Relaxed structures from a DFT study of an O vacancy in amorphous In-Zn oxide (In:Zn = 1:1)

They can include metastable forms and reference structures, such as a clean host or a free molecule. Learned potentials proposed many of the starting structures, and made any amorphous part.

A periodic cell (In36O89Zn36, charge +2), relaxed in HSE06:
161
Lattice="12.7836 0 0 0 12.7836 0 0 0 12.7836" pbc="T T T"
Zn 5.051 4.984 0.009
O 2.068 3.734 0.224
O 8.177 5.241 0.186
O 5.384 6.88 0.275
In 10.313 5.552 0.357
In 7.516 7.218 0.446
Zn 8.683 0.759 0.497
Zn 0.885 2.256 0.488
O 9.684 7.682 0.536
O 10.731 1.002 0.608
Zn 5.945 2.418 0.566
In 4.091 12.572 0.626
Zn 1.525 10.327 0.717
O 12.159 6.315 0.849
Zn 5.557 9.754 0.85
O 7.894 2.547 1.007
O 2.505 6.65 0.993
In 11.66 8.319 1.197
O 10.874 10.38 1.203
Zn 10.714 2.825 1.329
In 1.072 5.129 1.435
In 8.795 10.34 1.454
O 7.222 9.012 1.556
In 11.919 12.35 1.595
O 12.524 3.437 1.688
O 5.42 3.994 1.704
O 4.187 8.811 1.912
O 2.682 11.448 1.873
O 0.735 0.902 2.012
O 5.468 11.579 2.013
O 8.591 12.352 1.952
In 7.703 4.351 2.101
O 0.666 9.183 2.101
O 3.896 1.277 2.191
O 9.936 4.416 2.205
Zn 5.036 6.912 2.212
O 7.051 6.45 2.698
In 2.322 7.894 2.675
In 3.995 3.229 3.045
In 2.333 0.26 3.25
O 2.069 3.856 3.167
O 0.922 6.396 3.291
In 4.16 10.431 3.253
In 5.714 0.412 3.418
Zn 7.098 8.376 3.446
In 0.25 2.542 3.512
O 11.121 8.253 3.522
Zn 12.332 9.83 3.632
O 11.596 11.679 3.604
O 8.754 10.128 3.738
In 9.402 12.209 3.776
O 10.979 1.936 3.883
O 3.992 6.691 3.867
O 8.116 3.952 4.108
O 5.476 2.321 4.199
In 10.178 3.84 4.316
In 11.888 6.537 4.383
O 2.826 9.196 4.386
O 5.673 9.438 4.406
O 4.021 12.256 4.404
O 7.335 12.577 4.576
Zn 7.918 5.958 4.668
O 1.351 1.25 4.768
O 12.443 4.264 4.818
Zn 9.671 8.695 4.78
In 1.651 5.215 4.875
Zn 7.114 10.611 4.908
O 10.037 5.842 5.129
O 7.905 7.863 5.201
Zn 6.818 3.155 5.308
Zn 4.639 5.568 5.309
Zn 4.389 8.204 5.253
O 3.276 4.286 5.629
O 12.766 9.938 5.608
Zn 10.947 1.323 5.748
O 6.44 5.106 5.704
Zn 1.95 10.217 5.708
Zn 11.739 11.564 5.738
O 9.887 12.44 5.728
O 0.41 6.666 6.001
Zn 4.139 12.65 6.325
O 10.36 3.042 6.458
O 2.338 11.824 6.656
In 7.932 12.768 6.7
Zn 12.114 3.923 6.832
O 10.062 8.442 6.849
O 7.595 10.633 6.777
O 12.183 0.278 6.938
In 1.407 0.968 6.89
O 7.469 2.199 6.891
O 4.765 7.132 6.897
Zn 0.425 8.387 6.867
Zn 10.063 6.352 7.064
O 5.85 12.709 7.201
In 7.927 8.633 7.264
O 3.511 1.52 7.367
O 2.269 9.019 7.434
O 0.907 2.986 7.492
In 2.974 3.678 7.64
In 6.269 5.698 7.654
Zn 5.692 1.887 7.769
O 8.256 6.57 7.913
O 5.114 3.915 8.002
O 2.314 5.683 7.988
In 9.159 2.651 8.125
O 11.39 5.292 8.11
O 9.279 0.575 8.27
Zn 2.318 10.826 8.33
In 3.27 7.466 8.427
Zn 6.051 11.105 8.394
Zn 11.293 0.451 8.646
Zn 10.749 8.882 8.586
O 12.493 8.111 8.714
In 0.48 6.057 8.875
O 6.706 9.186 8.906
O 1.427 0.651 9.137
O 4.089 11.419 9.091
O 11.214 2.318 9.437
In 3.512 0.838 9.537
Zn 0.615 2.508 9.569
O 5.415 1.666 9.718
O 8.783 3.955 9.673
O 6.303 5.819 9.71
O 2.953 3.029 9.77
Zn 8.313 5.989 9.879
O 1.164 10.698 9.861
O 7.243 11.857 9.853
In 4.987 3.881 10.095
In 10.973 4.353 10.123
Zn 6.039 7.715 10.138
O 9.821 9.544 10.065
Zn 9.011 12.67 10.104
O 0.327 4.439 10.226
O 4.188 8.251 10.162
O 1.752 7.119 10.275
O 11.007 12.436 10.469
In 0.715 8.845 10.589
O 10.064 6.119 10.839
In 7.606 10.008 10.781
Zn 6.496 0.558 10.917
In 3.825 10.36 10.87
In 0.96 12.459 11.002
Zn 2.116 4.22 11.184
O 7.697 7.908 11.236
O 3.811 5.271 11.281
Zn 9.963 7.986 11.314
O 8.404 1.262 11.378
Zn 11.154 1.539 11.466
O 0.351 1.607 11.519
O 3.078 12.394 11.538
In 8.261 3.371 11.741
In 10.904 10.732 11.745
O 6.159 3.643 11.758
O 11.858 8.831 11.83
O 5.644 10.255 11.827
In 3.27 7.239 11.926
O 10.418 3.566 12.095
O 2.406 9.297 12.06
O 8.841 10.932 12.201
O 5.678 0.734 12.622
O 0.103 11.486 12.651

A periodic cell (In36O89Zn36, charge +2), relaxed in r2SCAN:
161
Lattice="12.7836 0 0 0 12.7836 0 0 0 12.7836" pbc="T T T"
O 2.055 3.776 0.162
O 8.231 5.244 0.171
In 10.365 5.561 0.336
O 5.356 7.147 0.305
Zn 3.822 4.607 0.417
In 7.538 7.195 0.43
Zn 8.588 0.821 0.51
Zn 0.903 2.241 0.467
O 9.709 7.672 0.523
In 4.482 12.23 0.478
O 10.727 1.004 0.604
Zn 5.743 2.518 0.697
Zn 5.374 9.15 0.655
Zn 1.656 10.295 0.788
O 12.207 6.355 0.862
O 7.752 2.576 1.094
O 2.694 6.395 1.074
In 11.65 8.372 1.231
O 10.817 10.414 1.205
Zn 10.726 2.809 1.305
O 7.171 8.984 1.544
In 8.666 10.42 1.453
In 1.01 5.128 1.552
In 11.947 12.351 1.594
O 12.535 3.416 1.658
O 2.827 11.557 1.74
O 3.866 8.989 1.814
O 5.062 4.241 1.865
O 0.773 0.929 1.983
O 8.607 12.436 1.961
In 7.811 4.368 2.118
Zn 5.095 6.336 2.143
O 0.702 9.169 2.122
O 4.104 1.477 2.209
O 10.001 4.404 2.211
O 5.687 11.63 2.166
O 7.103 6.365 2.664
In 2.412 7.84 2.729
In 2.494 0.361 3.093
O 1.994 3.892 3.2
In 4.237 10.481 3.2
In 5.796 0.514 3.417
In 3.954 3.254 3.448
O 0.945 6.438 3.391
Zn 7 8.305 3.396
In 0.264 2.511 3.518
O 11.135 8.286 3.526
Zn 12.398 9.846 3.635
O 11.659 11.692 3.612
O 8.775 10.203 3.702
O 4.108 6.72 3.829
In 9.47 12.281 3.772
O 10.994 1.883 3.899
O 8.151 3.943 4.144
In 10.216 3.821 4.342
O 5.517 2.318 4.435
In 11.875 6.583 4.444
O 2.894 9.209 4.412
O 5.705 9.443 4.377
O 4.051 12.304 4.378
O 7.425 12.654 4.607
O 1.506 1.306 4.715
Zn 7.964 5.95 4.694
Zn 9.641 8.757 4.715
O 12.42 4.272 4.837
Zn 7.13 10.675 4.809
In 1.628 5.203 4.994
O 10.026 5.843 5.143
O 7.9 7.863 5.127
Zn 4.687 5.657 5.334
Zn 4.43 8.264 5.274
Zn 6.902 3.181 5.412
O 3.378 4.248 5.53
O 0.032 9.956 5.602
O 6.478 5.13 5.737
Zn 2.011 10.279 5.653
Zn 11.757 11.547 5.747
Zn 10.957 1.297 5.786
O 9.94 12.391 5.761
O 0.364 6.666 6.123
Zn 4.192 12.71 6.274
O 10.356 3.014 6.463
O 2.379 11.855 6.63
O 7.545 10.636 6.72
In 7.957 12.764 6.716
In 1.446 0.984 6.843
Zn 12.085 3.883 6.849
O 10.045 8.46 6.785
O 12.228 0.279 6.937
O 4.803 7.16 6.9
Zn 0.451 8.472 6.867
O 7.513 2.216 6.978
Zn 10.038 6.38 7.064
In 7.881 8.646 7.19
O 5.869 12.755 7.216
O 3.535 1.54 7.374
O 0.93 3.013 7.444
O 2.295 9.04 7.412
In 3.035 3.663 7.639
In 6.292 5.694 7.703
Zn 5.728 1.91 7.818
O 2.346 5.673 7.803
O 8.254 6.618 7.936
O 5.136 3.939 8.076
O 11.334 5.287 8.076
In 9.2 2.63 8.194
O 9.326 0.528 8.295
Zn 2.363 10.852 8.275
In 3.271 7.474 8.427
Zn 6.017 11.141 8.396
Zn 10.706 8.907 8.52
Zn 11.346 0.428 8.653
In 0.468 6.08 8.674
O 12.462 8.171 8.69
O 6.711 9.223 8.898
O 1.396 0.654 9.121
O 4.119 11.436 9.054
O 11.198 2.331 9.406
Zn 0.614 2.499 9.527
In 3.52 0.848 9.572
O 5.429 1.7 9.749
O 8.759 3.995 9.698
O 2.938 3.057 9.774
O 6.308 5.852 9.773
Zn 8.319 6.025 9.908
O 1.407 10.657 9.946
O 7.233 11.889 9.874
O 9.844 9.568 10.041
In 10.955 4.378 10.112
O 0.303 4.472 10.103
O 1.783 7.086 10.112
Zn 6.046 7.756 10.128
Zn 9.032 12.685 10.136
In 4.996 3.94 10.215
O 4.208 8.295 10.179
O 11.055 12.45 10.479
In 0.712 8.792 10.573
In 7.751 10.02 10.661
O 10.08 6.162 10.826
In 3.634 10.384 10.823
Zn 6.527 0.635 10.934
In 0.99 12.494 11.034
Zn 1.991 4.306 11.054
O 7.688 7.97 11.236
O 3.707 5.272 11.346
Zn 10.031 8.014 11.313
O 8.479 1.314 11.387
Zn 11.119 1.568 11.472
O 0.332 1.667 11.498
O 3.11 12.497 11.488
In 8.17 3.404 11.765
O 11.855 8.841 11.828
In 10.928 10.771 11.796
O 6.092 3.608 11.878
In 3.363 7.261 11.967
O 10.413 3.577 12.095
O 2.317 9.158 12.087
O 5.271 10.51 12.106
O 8.824 10.982 12.178
O 5.876 0.782 12.702
O 0.158 11.464 12.671

A periodic cell (In36O89Zn36, charge +2), relaxed in HSE06:
161
Lattice="12.7836 0 0 0 12.7836 0 0 0 12.7836" pbc="T T T"
O 2.024 3.79 0.155
O 8.246 5.266 0.165
In 10.365 5.579 0.313
O 5.357 7.163 0.298
Zn 3.766 4.641 0.422
In 7.534 7.204 0.389
Zn 0.911 2.232 0.486
O 9.719 7.68 0.502
In 4.423 12.28 0.535
Zn 8.625 0.864 0.559
O 10.738 1.029 0.611
Zn 5.799 2.611 0.648
Zn 5.37 9.168 0.671
O 12.202 6.358 0.829
Zn 1.638 10.29 0.796
O 7.791 2.621 1.084
O 2.677 6.404 1.05
In 11.661 8.364 1.221
O 10.841 10.396 1.205
Zn 10.755 2.84 1.304
In 8.706 10.383 1.416
In 0.992 5.139 1.53
O 7.192 8.978 1.513
In 11.922 12.36 1.603
O 12.556 3.424 1.673
O 5.026 4.209 1.821
O 3.877 8.967 1.849
O 2.789 11.541 1.785
O 8.674 12.387 1.934
O 0.747 0.918 2.007
In 7.878 4.399 2.114
Zn 5.109 6.327 2.137
O 0.698 9.149 2.12
O 10.032 4.441 2.206
O 5.638 11.659 2.199
O 4.002 1.422 2.292
O 7.1 6.354 2.652
In 2.412 7.832 2.725
In 2.434 0.316 3.154
O 2 3.888 3.196
In 4.223 10.469 3.212
In 3.939 3.23 3.409
O 0.942 6.427 3.354
Zn 7.025 8.315 3.373
In 5.721 0.499 3.473
In 0.273 2.519 3.522
O 11.145 8.268 3.521
Zn 12.393 9.838 3.632
O 11.63 11.68 3.604
O 8.754 10.158 3.676
O 4.097 6.687 3.823
In 9.422 12.209 3.78
O 11.018 1.939 3.896
O 8.178 3.959 4.137
In 10.236 3.845 4.343
O 5.52 2.345 4.392
In 11.898 6.587 4.441
O 2.886 9.197 4.42
O 5.702 9.421 4.359
O 4.013 12.262 4.43
O 7.393 12.632 4.6
O 1.452 1.281 4.741
Zn 7.954 5.946 4.698
Zn 9.645 8.728 4.702
O 12.439 4.282 4.841
Zn 7.11 10.653 4.812
In 1.634 5.2 4.948
O 10.055 5.849 5.133
O 7.903 7.853 5.119
Zn 4.671 5.628 5.339
Zn 4.427 8.238 5.25
Zn 6.912 3.178 5.388
O 3.344 4.249 5.549
O 0.036 9.96 5.599
O 6.471 5.118 5.736
Zn 2.017 10.276 5.669
Zn 11.773 11.573 5.724
O 9.927 12.421 5.735
Zn 10.951 1.313 5.759
O 0.417 6.671 6.071
Zn 4.168 12.678 6.33
O 10.361 3.025 6.47
O 7.625 10.623 6.685
O 2.349 11.852 6.665
In 7.95 12.745 6.703
Zn 12.1 3.895 6.847
O 10.054 8.444 6.776
O 12.211 0.289 6.936
In 1.433 0.984 6.868
O 4.787 7.144 6.898
Zn 0.49 8.452 6.85
O 7.498 2.198 6.962
Zn 10.043 6.368 7.055
In 7.905 8.645 7.17
O 5.876 12.713 7.229
O 3.528 1.536 7.391
O 2.312 9.04 7.43
O 0.935 3.007 7.46
In 3.03 3.665 7.646
In 6.277 5.697 7.687
Zn 5.724 1.886 7.835
O 2.352 5.675 7.873
O 8.245 6.615 7.903
O 5.13 3.942 8.08
O 11.368 5.305 8.075
In 9.186 2.623 8.165
O 9.295 0.534 8.297
Zn 2.358 10.844 8.304
In 3.276 7.477 8.436
Zn 10.764 8.892 8.481
Zn 6.001 11.162 8.472
Zn 11.315 0.427 8.648
In 0.487 6.077 8.721
O 12.51 8.155 8.684
O 6.743 9.24 8.87
O 1.394 0.659 9.137
O 4.099 11.441 9.097
O 11.196 2.328 9.413
Zn 0.593 2.497 9.527
In 3.502 0.868 9.599
O 8.783 3.985 9.667
O 6.304 5.877 9.736
O 5.415 1.678 9.757
O 2.953 3.065 9.777
Zn 8.316 6.025 9.874
O 7.229 11.871 9.936
O 9.897 9.535 10.004
O 1.387 10.663 9.971
In 10.955 4.375 10.091
O 0.293 4.473 10.117
Zn 6.048 7.782 10.101
In 4.999 3.951 10.203
O 1.792 7.093 10.15
O 4.206 8.314 10.174
Zn 9.012 12.715 10.154
O 11.035 12.445 10.481
In 0.732 8.795 10.581
In 7.857 9.992 10.588
O 10.079 6.154 10.801
In 3.614 10.413 10.864
Zn 6.502 0.641 10.992
Zn 2 4.302 11.047
In 0.988 12.503 11.046
O 7.686 7.978 11.209
O 3.72 5.274 11.342
Zn 10.077 8.002 11.301
O 8.451 1.311 11.421
Zn 11.137 1.56 11.472
O 0.336 1.662 11.512
O 3.077 12.528 11.504
In 8.217 3.413 11.745
O 6.168 3.63 11.799
O 11.879 8.851 11.823
In 10.962 10.771 11.797
In 3.368 7.266 11.951
O 10.418 3.598 12.083
O 2.319 9.159 12.094
O 5.168 10.571 12.194
O 8.874 10.912 12.151
O 5.766 0.857 12.726
O 0.142 11.487 12.678

A periodic cell (In36O89Zn36, charge +2), relaxed in r2SCAN:
161
Lattice="12.7836 0 0 0 12.7836 0 0 0 12.7836" pbc="T T T"
O 2.027 3.756 0.121
O 8.209 5.278 0.068
In 10.335 5.644 0.219
In 7.427 7.199 0.312
Zn 0.865 2.217 0.439
Zn 3.836 4.505 0.361
Zn 8.587 0.849 0.537
O 9.648 7.708 0.511
In 4.401 12.359 0.521
O 10.702 1.044 0.594
Zn 5.842 2.545 0.642
Zn 5.291 9.2 0.574
O 12.225 6.399 0.685
Zn 1.512 10.399 0.737
O 7.841 2.637 1.052
O 2.86 6.358 1.096
Zn 10.694 2.893 1.245
In 11.559 8.36 1.192
O 10.805 10.447 1.234
In 0.986 5.133 1.417
O 7.106 8.993 1.442
In 8.657 10.358 1.466
O 12.529 3.414 1.624
In 11.88 12.433 1.654
O 5.045 4.03 1.763
O 2.842 11.372 1.779
O 8.593 12.398 1.944
O 0.792 0.899 1.972
In 7.755 4.466 2.041
O 4.186 8.564 2.003
O 0.625 9.203 2.043
O 9.981 4.508 2.147
O 5.655 11.555 2.08
O 4.02 1.258 2.207
Zn 4.714 6.485 2.158
O 6.671 6.361 2.264
In 2.26 7.932 2.635
In 2.435 0.199 3.139
O 2.055 3.872 3.095
O 0.877 6.43 3.165
Zn 6.929 8.169 3.239
In 4.313 10.367 3.17
In 5.79 0.362 3.437
In 3.954 3.098 3.355
In 0.315 2.545 3.488
O 11.147 8.232 3.478
Zn 12.31 9.831 3.621
O 11.63 11.692 3.627
O 8.797 10.139 3.698
O 11.042 1.909 3.847
In 9.39 12.186 3.793
O 3.767 6.528 4
O 8.153 3.995 4.063
O 5.561 2.236 4.333
In 10.246 3.826 4.256
O 2.832 9.219 4.296
In 11.913 6.533 4.402
O 5.701 9.32 4.384
O 4.04 12.174 4.396
O 7.362 12.444 4.639
O 1.511 1.287 4.689
O 12.484 4.305 4.749
In 1.822 5.312 4.739
Zn 9.629 8.649 4.723
Zn 8.072 5.865 4.827
O 7.954 7.707 4.769
Zn 7.207 10.374 4.962
O 10.111 5.774 5.202
Zn 4.349 8.163 5.171
Zn 6.928 3.131 5.325
Zn 4.735 5.5 5.362
O 3.355 4.158 5.539
O 0.051 9.964 5.561
Zn 2.029 10.353 5.55
Zn 10.966 1.314 5.726
Zn 11.756 11.551 5.738
O 9.926 12.422 5.748
O 6.535 5.053 5.769
O 0.576 6.679 5.917
Zn 4.17 12.673 6.282
O 10.395 3.036 6.419
O 2.332 11.876 6.615
Zn 0.617 8.415 6.716
O 10.112 8.431 6.711
In 7.932 12.702 6.715
In 1.433 1.017 6.82
Zn 12.136 3.982 6.752
O 4.832 7.086 6.781
O 7.616 10.56 6.848
O 12.216 0.289 6.914
O 7.507 2.167 6.901
Zn 10.057 6.429 7.079
O 5.848 12.718 7.215
O 3.537 1.541 7.343
O 2.41 9.107 7.256
O 0.92 3.031 7.434
In 3.016 3.692 7.622
In 6.341 5.77 7.694
Zn 5.711 1.925 7.757
In 8.214 8.896 7.916
O 5.14 3.983 8.024
O 2.398 5.736 8.034
O 8.277 6.713 7.971
In 9.199 2.614 8.117
O 11.424 5.36 8.05
In 3.385 7.546 8.222
Zn 2.306 10.853 8.25
O 9.282 0.51 8.286
Zn 11.04 8.841 8.385
Zn 5.939 11.171 8.45
Zn 11.287 0.413 8.608
O 12.759 8.175 8.619
In 0.525 6.074 8.868
O 1.38 0.647 9.103
O 6.473 9.307 9.12
O 4.029 11.5 9.064
O 11.155 2.311 9.373
In 3.504 0.873 9.533
Zn 0.544 2.47 9.473
O 9.634 9.35 9.494
O 8.763 4.012 9.61
O 5.416 1.72 9.691
O 2.942 3.042 9.733
O 6.293 5.893 9.76
Zn 8.3 6.056 9.917
O 7.158 11.95 9.918
In 10.927 4.395 10.038
O 3.952 8.327 10.044
O 1.381 10.641 9.955
In 5.016 3.955 10.149
O 0.269 4.369 10.111
Zn 8.982 12.615 10.11
Zn 5.857 7.703 10.382
O 11.007 12.419 10.445
O 1.474 6.919 10.619
In 0.684 8.802 10.674
O 10.091 6.206 10.781
In 3.569 10.403 10.809
Zn 6.529 0.761 10.928
Zn 1.99 4.263 11.011
In 7.251 10.144 10.968
In 0.962 12.509 11.003
O 7.779 8.036 11.182
Zn 9.834 8.139 11.152
O 3.724 5.199 11.327
O 8.527 1.297 11.381
Zn 11.054 1.58 11.426
O 0.276 1.648 11.48
O 3.075 12.498 11.54
In 8.225 3.408 11.702
O 11.663 8.943 11.688
O 6.161 3.549 11.763
In 3.234 7.202 11.858
In 10.909 10.883 11.881
O 10.415 3.605 12.037
O 5.312 10.562 12.01
O 8.812 10.854 12.14
O 2.329 9.217 12.168
O 5.338 7.472 12.37
O 5.909 0.787 12.723
O 0.105 11.544 12.679

A periodic cell (In36O89Zn36, charge +2), relaxed in HSE06:
161
Lattice="12.7836 0 0 0 12.7836 0 0 0 12.7836" pbc="T T T"
O 1.997 3.778 0.119
O 8.22 5.283 0.06
In 10.334 5.655 0.198
In 7.425 7.194 0.298
Zn 3.795 4.532 0.358
Zn 0.865 2.219 0.454
O 9.659 7.704 0.498
In 4.381 12.374 0.546
Zn 8.609 0.874 0.565
O 10.717 1.06 0.603
Zn 5.866 2.584 0.608
Zn 5.298 9.192 0.578
O 12.212 6.395 0.689
Zn 1.513 10.394 0.74
O 7.85 2.662 1.048
O 2.854 6.367 1.085
Zn 10.723 2.916 1.24
In 11.565 8.353 1.182
O 10.823 10.429 1.224
In 0.973 5.145 1.411
O 7.127 8.99 1.422
In 8.687 10.338 1.451
O 12.548 3.424 1.648
In 11.873 12.436 1.65
O 5.017 4.026 1.726
O 2.826 11.375 1.8
O 8.647 12.369 1.927
O 0.777 0.894 1.986
In 7.805 4.483 2.035
O 4.179 8.571 2.007
O 0.632 9.181 2.037
O 9.996 4.524 2.144
O 5.622 11.573 2.096
O 3.98 1.236 2.229
O 6.683 6.35 2.235
Zn 4.721 6.49 2.158
In 2.267 7.927 2.64
O 2.07 3.856 3.112
In 2.411 0.19 3.156
O 0.894 6.418 3.154
Zn 6.944 8.171 3.216
In 4.302 10.365 3.174
In 3.959 3.084 3.299
In 5.751 0.349 3.472
In 0.323 2.549 3.5
O 11.16 8.216 3.473
Zn 12.309 9.825 3.61
O 11.614 11.687 3.607
O 8.796 10.121 3.685
In 9.365 12.152 3.794
O 11.06 1.953 3.856
O 3.787 6.516 3.993
O 8.168 4.004 4.055
O 5.556 2.249 4.296
In 10.256 3.844 4.256
O 2.837 9.214 4.295
In 11.932 6.532 4.394
O 5.704 9.318 4.363
O 4.019 12.163 4.411
O 7.347 12.435 4.631
O 1.473 1.256 4.697
In 1.82 5.304 4.728
O 7.96 7.695 4.741
Zn 9.634 8.627 4.717
O 12.501 4.315 4.756
Zn 8.07 5.859 4.84
Zn 7.21 10.353 4.965
Zn 4.364 8.149 5.149
O 10.132 5.776 5.194
Zn 6.928 3.13 5.305
Zn 4.718 5.482 5.384
O 3.319 4.183 5.584
O 0.053 9.97 5.551
Zn 2.03 10.34 5.566
Zn 10.957 1.329 5.719
Zn 11.77 11.576 5.709
O 9.916 12.447 5.723
O 6.53 5.048 5.777
O 0.597 6.697 5.878
Zn 4.154 12.66 6.307
O 10.392 3.047 6.431
O 2.319 11.875 6.632
Zn 0.617 8.41 6.716
O 10.119 8.423 6.714
In 7.927 12.689 6.702
In 1.426 1.013 6.827
Zn 12.141 3.989 6.76
O 4.822 7.085 6.786
O 7.671 10.551 6.831
O 12.208 0.293 6.913
O 7.495 2.16 6.89
Zn 10.06 6.429 7.074
O 5.853 12.696 7.214
O 3.527 1.541 7.349
O 2.404 9.107 7.268
O 0.92 3.016 7.444
In 3 3.7 7.641
In 6.328 5.777 7.688
Zn 5.706 1.915 7.763
In 8.223 8.905 7.931
O 5.125 3.997 8.035
O 8.264 6.721 7.951
In 9.186 2.608 8.099
O 11.441 5.373 8.06
O 2.381 5.75 8.075
In 3.377 7.548 8.213
O 9.263 0.517 8.278
Zn 2.302 10.852 8.267
Zn 11.049 8.833 8.377
Zn 5.932 11.194 8.496
Zn 11.267 0.411 8.607
O 12.77 8.172 8.627
In 0.522 6.086 8.912
O 1.388 0.641 9.122
O 6.492 9.33 9.128
O 4.017 11.505 9.089
O 11.157 2.303 9.383
In 3.494 0.879 9.528
Zn 0.533 2.463 9.475
O 9.642 9.326 9.487
O 8.785 3.996 9.592
O 5.395 1.708 9.688
O 2.942 3.044 9.734
O 6.298 5.902 9.741
Zn 8.304 6.044 9.886
In 10.927 4.387 10.028
O 3.945 8.323 10.03
O 1.375 10.644 9.972
O 7.152 11.957 9.956
In 5.014 3.961 10.142
O 0.259 4.37 10.117
Zn 8.97 12.635 10.115
Zn 5.858 7.707 10.379
O 10.983 12.408 10.449
O 1.455 6.928 10.658
In 0.693 8.811 10.681
O 10.086 6.196 10.767
In 3.577 10.406 10.825
Zn 6.513 0.781 10.951
Zn 1.991 4.262 11.006
In 7.248 10.149 10.985
In 0.986 12.507 11.022
O 7.764 8.048 11.19
Zn 9.827 8.136 11.151
O 3.728 5.202 11.316
O 8.517 1.302 11.399
Zn 11.071 1.563 11.426
O 0.287 1.632 11.493
O 3.075 12.485 11.563
In 8.253 3.41 11.695
O 6.204 3.535 11.704
O 11.675 8.951 11.68
In 3.236 7.206 11.848
In 10.921 10.876 11.878
O 10.422 3.62 12.033
O 5.315 10.553 12.012
O 8.835 10.809 12.135
O 2.342 9.224 12.162
O 5.33 7.469 12.37
O 5.855 0.813 12.731
O 0.101 11.551 12.683

A periodic cell (In36O89Zn36, charge +2), relaxed in r2SCAN:
161
Lattice="12.7836 0 0 0 12.7836 0 0 0 12.7836" pbc="T T T"
Zn 4.982 5.047 0.051
O 2.06 3.746 0.198
O 8.191 5.24 0.197
O 5.397 6.989 0.308
In 10.349 5.535 0.378
Zn 8.619 0.801 0.489
Zn 0.903 2.254 0.473
In 7.581 7.21 0.495
O 9.705 7.669 0.539
In 4.436 12.251 0.506
O 10.713 1.006 0.599
Zn 5.366 9.143 0.605
Zn 5.801 2.434 0.654
Zn 1.536 10.37 0.746
O 12.188 6.346 0.858
O 7.815 2.558 1.022
O 2.538 6.615 1.028
In 11.635 8.355 1.245
O 10.791 10.415 1.215
Zn 10.711 2.804 1.342
In 8.645 10.434 1.441
In 1.078 5.121 1.461
O 7.146 9.01 1.535
In 11.907 12.368 1.618
O 12.52 3.424 1.686
O 5.377 4.114 1.771
O 2.839 11.422 1.786
O 0.774 0.896 1.975
O 4.191 8.695 2.041
O 8.592 12.438 1.969
In 7.68 4.342 2.126
O 0.655 9.235 2.122
O 4.063 1.365 2.151
O 9.936 4.397 2.212
O 5.679 11.615 2.163
Zn 5.029 6.772 2.314
O 7.046 6.445 2.719
In 2.302 7.915 2.694
In 2.464 0.299 3.113
In 4.002 3.263 3.182
O 2.052 3.895 3.158
In 4.282 10.438 3.224
O 0.906 6.436 3.329
In 5.773 0.493 3.425
Zn 7.061 8.405 3.44
In 0.282 2.529 3.515
O 11.126 8.274 3.536
O 11.61 11.69 3.627
Zn 12.343 9.853 3.66
O 8.716 10.162 3.718
In 9.427 12.247 3.79
O 10.994 1.895 3.882
O 3.932 6.635 3.953
O 8.127 3.948 4.134
O 5.504 2.361 4.314
In 10.199 3.826 4.32
In 11.884 6.55 4.433
O 2.852 9.228 4.376
O 4.046 12.281 4.387
O 5.688 9.426 4.481
O 7.394 12.637 4.627
O 1.46 1.262 4.71
Zn 7.942 5.961 4.672
Zn 9.65 8.737 4.744
O 12.447 4.278 4.819
In 1.696 5.247 4.89
Zn 7.097 10.677 4.895
O 10.025 5.842 5.141
O 7.908 7.863 5.17
Zn 4.355 8.214 5.287
Zn 6.867 3.174 5.383
Zn 4.673 5.563 5.38
O 3.324 4.223 5.582
O 0.009 9.956 5.619
Zn 1.981 10.289 5.638
O 6.482 5.126 5.741
Zn 10.956 1.308 5.76
Zn 11.739 11.552 5.77
O 9.921 12.402 5.767
O 0.411 6.663 6.083
Zn 4.17 12.695 6.284
O 10.367 3.03 6.45
O 2.359 11.852 6.629
In 7.954 12.78 6.735
In 1.432 0.991 6.845
Zn 12.109 3.915 6.816
O 10.05 8.457 6.798
O 7.557 10.643 6.787
O 12.212 0.291 6.934
O 4.802 7.149 6.925
Zn 0.467 8.439 6.858
O 7.504 2.22 6.953
Zn 10.048 6.368 7.062
In 7.883 8.632 7.216
O 5.857 12.746 7.208
O 3.529 1.528 7.378
O 2.309 9.033 7.401
O 0.912 3.008 7.471
In 3 3.67 7.629
In 6.3 5.705 7.702
Zn 5.706 1.905 7.779
O 2.362 5.687 7.918
O 8.271 6.603 7.945
O 5.136 3.93 8.02
O 11.358 5.292 8.087
In 9.204 2.654 8.173
O 9.323 0.555 8.293
Zn 2.364 10.841 8.265
In 3.291 7.485 8.443
Zn 6.019 11.117 8.381
Zn 10.715 8.894 8.525
Zn 11.345 0.456 8.652
In 0.483 6.064 8.743
O 12.474 8.165 8.691
O 6.689 9.183 8.913
O 1.392 0.664 9.116
O 4.117 11.43 9.058
O 11.193 2.341 9.416
Zn 0.619 2.522 9.545
In 3.515 0.836 9.566
O 5.438 1.695 9.73
O 8.765 3.988 9.702
O 2.95 3.041 9.771
O 6.319 5.839 9.772
O 7.245 11.862 9.844
Zn 8.322 6.005 9.905
O 1.382 10.679 9.925
O 9.839 9.542 10.048
In 4.984 3.884 10.126
In 10.982 4.382 10.13
Zn 9.039 12.683 10.119
O 0.341 4.468 10.165
O 1.741 7.129 10.186
Zn 6.018 7.729 10.175
O 4.179 8.294 10.217
O 11.052 12.445 10.469
In 0.665 8.845 10.568
In 7.758 10.001 10.647
O 10.063 6.151 10.841
In 3.611 10.392 10.83
Zn 6.538 0.595 10.891
In 0.963 12.511 11.015
Zn 2.087 4.225 11.162
O 3.788 5.302 11.289
O 7.646 7.986 11.29
Zn 10.033 7.997 11.327
O 8.46 1.304 11.358
Zn 11.12 1.579 11.472
O 0.318 1.665 11.499
O 3.083 12.493 11.499
In 8.211 3.398 11.766
O 6.09 3.674 11.842
O 11.835 8.857 11.847
In 10.904 10.783 11.806
In 3.152 7.227 11.905
O 10.419 3.576 12.1
O 2.289 9.228 12.113
O 5.231 10.514 12.127
O 8.805 11.004 12.167
O 5.848 0.746 12.639
O 0.109 11.502 12.662
